Relaxed crystal structures

CuMn2O5 (C2/c), relaxed in r2SCAN+U+rVV10:
{"group": "C2/c", "cell": {"a": 10.352, "b": 4.79, "c": 6.798, "beta": 114.68}, "sites": [["Cu", "4a", 0, 0, 0], ["Mn", "8f", 0.1855, 0.4989, 0.3818], ["O", "4e", 0, 0.3376, 0.25], ["O", "8f", 0.1342, 0.1619, 0.9387], ["O", "8f", 0.198, 0.3177, 0.6341]]}

Cu2FeO4 (Imma), relaxed in r2SCAN+U+rVV10:
{"group": "Imma", "cell": {"a": 6.134, "b": 6.064, "c": 7.619}, "sites": [["Cu", "4c", 0.25, 0.25, 0.25], ["Cu", "4e", 0, 0.25, 0.6094], ["Fe", "4a", 0, 0, 0], ["O", "8h", 0, 0.0343, 0.2612], ["O", "8i", 0.2143, 0.25, -0.0084]]}

CuCrO2 (P63/mmc), relaxed in r2SCAN+U+rVV10:
{"group": "P6_3/mmc", "cell": {"a": 2.954, "c": 11.453}, "sites": [["Cu", "2c", "1/3", "2/3", 0.25], ["Cr", "2a", 0, 0, 0], ["O", "4f", "1/3", "2/3", 0.0886]]}

Cu(IO3)2 (P21/m), relaxed in r2SCAN+U+rVV10:
{"group": "P2_1/m", "cell": {"a": 4.936, "b": 6.287, "c": 8.165, "beta": 91.84}, "sites": [["Cu", "2a", 0, 0, 0], ["I", "2e", 0.0279, 0.25, 0.6564], ["I", "2e", 0.4654, 0.25, 0.264], ["O", "2e", 0.1394, 0.25, 0.8793], ["O", "2e", 0.7006, 0.25, 0.1023], ["O", "4f", 0.2413, 0.0313, 0.1917], ["O", "4f", 0.248, 0.035, 0.5952]]}
